Relaxed structures: Pm-3m CoAl(110) on Fm-3m Al(110)

3 cells of CoAl(110) on 3 of Al(110), with [1-11] along [1-1-2]; the film is strained by −0.1% and −0.1% in the plane and +0.2% along its normal. The learned potential PET-MAD placed the film on the substrate, for up to three pairs of terminations. DFT then relaxed up to 6 Å on each side of the interface, with the rest of the substrate held and the rest of the film rigid, and the same atoms of each slab alone.

The interface (45 Al and 18 Co atoms), relaxed in r2SCAN+rVV10:
63
Lattice="2.8127 3.9777 0 -5.6254 3.9777 0 0 0 38.4" pbc="T T F"
Al 0 0.001 7.587
Al -2.813 3.978 7.587
Al 0 3.978 7.587
Al -1.407 1.988 8.906
Al 1.405 1.988 8.906
Al -1.407 5.965 8.906
Al -5.624 3.976 10.379
Al -2.812 3.976 10.379
Al 0.001 3.976 10.379
Al -1.405 1.987 11.748
Al -4.218 5.965 11.748
Al -1.405 5.965 11.748
Al 0 0 13.189
Al -2.813 3.978 13.189
Al 0 3.978 13.189
Al -1.376 2.048 14.587
Al -1.436 5.907 14.587
Al 1.407 1.989 14.701
Al -5.625 3.977 15.87
Al -2.926 3.801 16.05
Al 0.115 4.155 16.049
Al -0.966 2.116 17.314
Al -1.844 5.839 17.314
Al -5.624 3.977 18.622
Al -2.918 3.386 18.806
Al 0.109 4.568 18.805
Al -4.217 5.965 18.758
Co 1.029 3.369 20.719
Co -3.836 4.585 20.72
Al -0.483 1.426 20.866
Co -2.81 1.988 20.858
Al -1.404 3.977 20.909
Al -2.324 6.528 20.866
Al -3.292 3.317 22.828
Co -5.623 3.977 22.818
Al 0.484 4.637 22.828
Al -4.216 5.966 22.8
Co -0.934 2.661 22.864
Co -1.873 5.293 22.864
Al -0.463 1.32 24.833
Co -2.81 1.988 24.827
Co 0.94 3.312 24.817
Al -1.404 3.977 24.848
Co -3.747 4.642 24.817
Al -2.344 6.634 24.833
Co -0.934 2.651 26.82
Al -3.279 3.314 26.829
Co -5.622 3.977 26.82
Al 0.471 4.64 26.829
Co -1.872 5.303 26.82
Al -4.216 5.966 26.829
Al -0.466 1.325 28.822
Co -2.809 1.988 28.778
Co 0.941 3.314 28.778
Al -1.404 3.977 28.822
Co -3.747 4.64 28.778
Al -2.341 6.629 28.822
Co -0.932 2.651 30.715
Co -5.62 3.977 30.715
Co -1.869 5.303 30.715
Al -3.277 3.315 30.875
Al 0.473 4.641 30.875
Al -4.214 5.967 30.875

The strained slab of Pm-3m CoAl(110) alone (18 Al and 18 Co atoms), relaxed in r2SCAN+rVV10:
36
Lattice="2.8127 3.9777 0 -5.6254 3.9777 0 0 0 24" pbc="T T F"
Al -0.463 1.326 6.904
Al -1.4 3.977 6.904
Al -2.338 6.629 6.904
Co -2.806 1.988 7.098
Co 0.944 3.314 7.098
Co -3.744 4.64 7.098
Co -0.932 2.651 9.021
Al -3.276 3.314 8.996
Co -5.619 3.977 9.021
Al 0.475 4.64 8.996
Co -1.869 5.303 9.021
Al -4.213 5.966 8.996
Al -0.463 1.325 10.992
Co -2.807 1.988 11.003
Co 0.943 3.314 11.003
Al -1.401 3.977 10.992
Co -3.744 4.64 11.003
Al -2.338 6.629 10.992
Co -0.932 2.651 12.987
Al -3.276 3.314 12.997
Co -5.62 3.977 12.987
Al 0.474 4.64 12.997
Co -1.869 5.303 12.987
Al -4.214 5.966 12.997
Co -2.807 1.988 14.946
Co 0.944 3.314 14.946
Co -3.744 4.639 14.946
Al -0.464 1.325 14.99
Al -1.401 3.977 14.99
Al -2.339 6.629 14.99
Co -0.929 2.651 16.882
Co -5.617 3.977 16.882
Co -1.867 5.303 16.882
Al -3.274 3.315 17.043
Al 0.476 4.641 17.043
Al -4.212 5.967 17.043
